Relaxed point defects in CuBSe2 (I-42d)

Each is one defect in a periodic cell, named by the atoms that it adds and removes. Nearby atoms may have rearranged, and its site needn't be the most stable one. Unless it was free, the lattice is the bulk crystal's, which may come from another functional.

Mn in place of one B atom (B11Cu12MnSe24, charge +2, atomic moments summing to 2 μB), relaxed in r2SCAN:
48
Lattice="-7.9308 2.6436 -4.8357 -2.6436 7.9308 4.8357 2.6436 7.9308 -4.8357" pbc="T T T"
Cu -5.333 7.869 -7.353
Se -3.836 9.364 -6.305
Se -6.792 11.782 -6.208
Se -6.609 6.369 -6.038
B -5.293 5.284 -4.84
Cu -2.751 7.949 -4.818
Mn -5.28 10.559 -4.832
B -5.259 15.823 -4.838
Se -6.337 3.932 -3.659
Se -1.188 9.295 -3.688
Se -4.237 6.603 -3.605
Se 1.043 6.665 -3.621
Se -6.332 14.507 -3.63
Se -6.49 9.058 -3.444
Se -4.097 12.072 -3.437
B -5.196 2.584 -2.55
Cu -7.948 5.282 -2.505
B -0.107 7.991 -2.488
Cu -2.635 5.302 -2.411
B 0.007 13.202 -2.413
B -5.337 7.815 -2.315
Cu -7.943 10.569 -2.348
Cu -2.647 10.592 -2.343
B -5.238 13.323 -2.305
Se -3.974 3.704 -1.257
Se -1.32 1.563 -1.215
Se -1.316 6.868 -1.212
Se -3.96 8.947 -1.2
Se -9.251 8.969 -1.173
Se -6.584 12.181 -1.2
Se -1.327 12.179 -1.176
Se -6.623 6.713 -1.149
Se -3.959 14.399 -1.114
Cu -5.218 10.599 -0.068
B -2.676 2.632 -0.047
Cu -5.199 5.253 0.039
Cu -0.049 5.256 -0.004
B -2.624 7.928 0.02
Cu -10.567 10.567 0
Cu -0.034 10.615 0.025
B -2.656 13.265 0.035
Se -6.747 9.227 1.104
Se -1.608 3.958 1.178
Se -3.69 6.611 1.228
Se -1.55 9.252 1.237
Se -3.715 11.903 1.21
Cu -5.27 7.923 2.419
B -2.647 10.575 2.417

Mn in place of one B atom (B11Cu12MnSe24, atomic moments summing to 3.7 μB), relaxed in r2SCAN:
48
Lattice="-7.9308 2.6436 -4.8357 -2.6436 7.9308 4.8357 2.6436 7.9308 -4.8357" pbc="T T T"
Cu -5.29 10.58 -9.661
Cu -5.329 7.87 -7.368
Se -3.83 9.382 -6.334
Se -6.815 11.771 -6.211
Se -6.608 6.375 -6.047
B -5.282 5.291 -4.853
B -0.04 10.574 -4.866
Cu -2.755 7.973 -4.835
Mn -5.268 10.562 -4.836
Cu -2.564 13.181 -4.777
B -5.252 15.811 -4.843
Se -6.314 3.938 -3.665
Se -1.197 9.296 -3.682
Se -4.236 6.608 -3.619
Se 1.031 6.666 -3.617
Se -6.312 14.497 -3.633
Se -6.502 9.067 -3.435
Se -4.09 12.058 -3.41
B -5.179 2.569 -2.558
Cu -7.945 5.261 -2.495
B -0.126 7.991 -2.485
Cu -2.659 5.295 -2.419
B 0.011 13.2 -2.401
B -5.359 7.811 -2.343
Cu -7.949 10.581 -2.336
Cu -2.646 10.572 -2.315
B -5.223 13.319 -2.312
Se -1.325 1.574 -1.205
Se -3.966 3.707 -1.248
Se -6.615 6.705 -1.151
Se -1.329 6.849 -1.212
Se -3.964 8.926 -1.203
Se -9.254 8.963 -1.155
Se -6.584 12.189 -1.208
Se -1.33 12.176 -1.162
Se -3.959 14.405 -1.108
Cu -5.201 10.614 -0.087
Cu -0.036 5.253 -0.002
B -2.627 7.915 0.012
Cu -0.032 10.614 0.031
B -2.656 13.271 0.025
Se -6.731 9.235 1.083
Se -1.604 3.962 1.184
Se -3.69 6.607 1.239
Se -1.56 9.25 1.241
Se -3.717 11.912 1.21
Cu -5.27 7.931 2.419
B -2.648 10.582 2.414

Mn in place of one B atom (B11Cu12MnSe24, charge -2, atomic moments summing to 3.8 μB), relaxed in r2SCAN:
48
Lattice="-7.9308 2.6436 -4.8357 -2.6436 7.9308 4.8357 2.6436 7.9308 -4.8357" pbc="T T T"
Cu -5.29 10.568 -9.643
Cu -5.322 7.913 -7.355
Se -3.825 9.406 -6.311
Se -6.825 11.777 -6.197
Se -6.601 6.379 -6.057
Mn -5.286 10.568 -4.874
B -0.062 10.574 -4.857
B -5.296 5.286 -4.846
Cu -2.766 7.971 -4.835
Cu -2.571 13.155 -4.765
B -5.25 15.796 -4.846
Se -6.318 3.942 -3.66
Se -1.234 9.31 -3.687
Se -4.24 6.596 -3.618
Se 1.011 6.674 -3.606
Se -6.321 14.509 -3.632
Se -6.465 9.07 -3.447
Se -4.109 12.031 -3.415
B -5.18 2.543 -2.561
Cu -7.948 5.24 -2.496
B -0.138 8.048 -2.49
Cu -2.639 5.301 -2.421
B 0.006 13.193 -2.402
B -5.384 7.792 -2.348
Cu -7.917 10.576 -2.336
Cu -2.656 10.59 -2.285
B -5.194 13.32 -2.347
Se -3.956 3.707 -1.264
Se -1.326 1.576 -1.19
Se -1.323 6.861 -1.21
Se -3.956 8.911 -1.208
Se -9.246 8.968 -1.155
Se -6.582 12.208 -1.21
Se -6.622 6.681 -1.145
Se -1.308 12.178 -1.138
Se -3.964 14.411 -1.111
Cu -5.187 10.623 -0.108
Cu -0.017 5.26 0.002
B -2.638 7.909 0.006
Cu -0.045 10.589 0.049
B -2.642 13.28 0.004
Se -6.715 9.23 1.066
Se -1.613 3.968 1.179
Se -3.694 6.595 1.244
Se -3.702 11.91 1.203
Se -1.561 9.235 1.251
Cu -5.267 7.935 2.422
B -2.641 10.573 2.412

Mn in place of one B atom (B11Cu12MnSe24, charge -4, atomic moments summing to 2.6 μB), loosely relaxed in r2SCAN:
48
Lattice="-7.9308 2.6436 -4.8357 -2.6436 7.9308 4.8357 2.6436 7.9308 -4.8357" pbc="T T T"
Cu -5.318 7.971 -7.318
Se -6.705 11.717 -6.368
Se -3.918 9.488 -6.214
Se -6.55 6.353 -6.101
B -5.248 5.253 -4.87
Cu -2.83 7.964 -4.82
Cu -7.712 13.089 -4.814
B -0.283 10.531 -4.689
Mn -5.467 10.555 -4.689
Cu -2.599 13.179 -4.693
Se -6.339 3.927 -3.703
Se -4.217 6.519 -3.575
Se 0.995 6.683 -3.624
Se -6.321 14.568 -3.606
Se -1.401 9.291 -3.518
Se -6.547 8.926 -3.387
Se -4.149 12.018 -3.389
Cu -7.349 11.172 -3.138
Cu -7.932 5.351 -2.627
B -5.255 2.579 -2.499
B -0.169 8.023 -2.476
Cu -2.634 5.225 -2.358
B -5.388 7.701 -2.308
B -0.043 13.223 -2.327
B -5.163 13.4 -2.309
Cu -2.771 10.63 -2.111
Se -4.043 3.704 -1.175
Se -1.311 6.806 -1.152
Se -9.226 9.021 -1.225
Se -6.514 12.232 -1.202
Se -1.332 1.743 -1.148
Se -6.665 6.654 -1.101
Se -4.03 8.831 -1.139
Se -3.937 14.475 -1.098
Se -1.293 12.162 -1.045
Cu -5.194 10.625 -0.05
Cu -0.052 5.074 0.037
B -2.657 7.85 0.034
B -7.93 7.916 -0.019
B -2.653 13.279 0.029
Se -6.767 9.267 1.124
Se -1.557 9.26 1.104
Se -1.778 3.965 1.234
Se -3.681 11.916 1.228
Se -3.744 6.629 1.325
B -2.535 10.54 2.311
Cu -5.224 8.073 2.517
Cu -2.704 7.943 4.732

Mn in place of one B atom (B11Cu12MnSe24, charge -3, atomic moments summing to 3.2 μB), relaxed in r2SCAN:
48
Lattice="-7.9308 2.6436 -4.8357 -2.6436 7.9308 4.8357 2.6436 7.9308 -4.8357" pbc="T T T"
Cu -5.32 7.947 -7.306
Se -6.782 11.797 -6.321
Se -3.918 9.495 -6.223
Se -6.614 6.372 -6.052
B -5.258 5.268 -4.852
Cu -2.82 7.97 -4.85
B -0.102 10.571 -4.806
B -5.289 15.814 -4.849
Cu -7.925 18.448 -4.839
Mn -5.523 10.538 -4.724
Cu -7.871 13.109 -4.729
Cu -2.582 13.139 -4.683
Se -6.326 3.936 -3.679
Se -1.285 9.296 -3.659
Se -4.226 6.561 -3.592
Se 0.997 6.664 -3.61
Se -6.329 14.542 -3.604
Se -4.162 11.995 -3.411
Se -6.556 8.958 -3.31
Cu -7.356 11.212 -3.151
Cu -7.912 5.315 -2.56
B -5.235 2.574 -2.502
B -0.14 8.047 -2.499
Cu -2.635 5.311 -2.375
B -5.366 7.72 -2.297
B -0.017 13.204 -2.326
B -5.173 13.361 -2.316
Cu -2.694 10.602 -2.239
Se -3.981 3.722 -1.218
Se -1.31 6.861 -1.162
Se -3.973 8.875 -1.174
Se -9.211 8.987 -1.217
Se -6.536 12.236 -1.192
Se -1.353 1.604 -1.138
Se -6.626 6.648 -1.084
Se -1.306 12.134 -1.064
Se -3.944 14.441 -1.107
Cu -5.208 10.596 -0.085
Cu -0.033 5.21 0.026
B -2.659 7.884 0.047
B -2.664 13.266 0.021
Se -6.774 9.257 1.102
Se -1.673 3.983 1.213
Se -3.753 11.922 1.225
Se -3.724 6.595 1.304
Se -1.648 9.232 1.286
Cu -5.275 7.991 2.434
B -2.71 10.592 2.435

Mn in place of one B atom (B11Cu12MnSe24, charge -1, atomic moments summing to 4.5 μB), loosely relaxed in r2SCAN:
48
Lattice="-7.9308 2.6436 -4.8357 -2.6436 7.9308 4.8357 2.6436 7.9308 -4.8357" pbc="T T T"
Cu -5.293 10.578 -9.654
Cu -5.336 7.897 -7.354
Se -3.801 9.374 -6.332
Se -6.844 11.811 -6.232
Se -6.605 6.376 -6.053
B -5.279 5.288 -4.862
Mn -5.292 10.566 -4.854
B -0.054 10.582 -4.861
Cu -2.752 7.949 -4.825
Cu -2.551 13.17 -4.769
B -5.26 15.801 -4.85
Se -6.312 3.939 -3.67
Se -1.214 9.3 -3.693
Se -4.234 6.59 -3.613
Se 1.019 6.674 -3.617
Se -6.324 14.51 -3.63
Se -6.496 9.033 -3.413
Se -4.071 12.052 -3.391
B -5.174 2.563 -2.562
Cu -7.929 5.263 -2.506
B -0.138 8.021 -2.496
Cu -2.639 5.294 -2.419
B 0.005 13.204 -2.396
B -5.358 7.786 -2.33
Cu -7.941 10.582 -2.346
Cu -2.628 10.575 -2.284
B -5.208 13.321 -2.341
Se -3.959 3.711 -1.261
Se -1.332 1.577 -1.197
Se -1.327 6.853 -1.212
Se -3.962 8.93 -1.199
Se -9.25 8.974 -1.158
Se -6.58 12.19 -1.222
Se -6.614 6.689 -1.136
Se -1.314 12.184 -1.143
Se -3.962 14.407 -1.115
Cu -5.2 10.62 -0.089
Cu -0.034 5.249 -0.005
B -2.641 7.905 0.005
B -2.651 13.277 0.005
Cu -0.051 10.606 0.052
Se -6.732 9.23 1.074
Se -1.615 3.97 1.183
Se -3.693 6.605 1.248
Se -1.573 9.241 1.239
Se -3.708 11.911 1.205
Cu -5.272 7.934 2.421
B -2.648 10.576 2.416

Mn in place of one B atom (B11Cu12MnSe24, charge +1, atomic moments summing to 2.8 μB), relaxed in r2SCAN:
48
Lattice="-7.9308 2.6436 -4.8357 -2.6436 7.9308 4.8357 2.6436 7.9308 -4.8357" pbc="T T T"
Cu -5.341 7.879 -7.356
Se -3.855 9.385 -6.307
Se -6.799 11.782 -6.217
Se -6.616 6.373 -6.053
B -5.299 5.292 -4.851
Cu -2.752 7.967 -4.84
Mn -5.299 10.566 -4.812
Cu -2.572 13.193 -4.788
Se -6.342 3.944 -3.667
Se -1.195 9.297 -3.689
Se -4.241 6.61 -3.623
Se 1.033 6.669 -3.628
Se -6.336 14.521 -3.64
Se -6.516 9.04 -3.453
Se -4.098 12.074 -3.425
B -5.211 2.595 -2.544
Cu -7.96 5.289 -2.514
B -0.119 7.994 -2.49
Cu -2.658 5.299 -2.424
Cu -7.936 10.585 -2.367
B -5.353 7.812 -2.333
Cu -2.653 10.583 -2.337
B -5.24 13.338 -2.322
Se -3.978 3.716 -1.254
Se -1.331 1.576 -1.224
Se -6.631 6.713 -1.153
Se -1.333 6.863 -1.222
Se -3.978 8.945 -1.207
Se -9.255 8.983 -1.187
Se -6.588 12.196 -1.212
Se -1.331 12.186 -1.181
Se -3.965 14.414 -1.122
Cu -5.221 10.614 -0.076
B -2.691 2.642 -0.047
Cu -0.056 5.25 -0.023
B -7.911 7.902 -0.014
B -2.632 7.928 0.002
Cu -0.037 10.619 0.016
B -2.663 13.277 0.021
Se -6.761 9.244 1.096
Se -1.618 3.969 1.164
Se -3.698 6.62 1.22
Se -1.563 9.257 1.225
Se -3.721 11.92 1.202
B -2.642 5.281 2.413
Cu -5.279 7.937 2.402
B -2.655 10.588 2.403
Cu -2.653 7.934 4.826
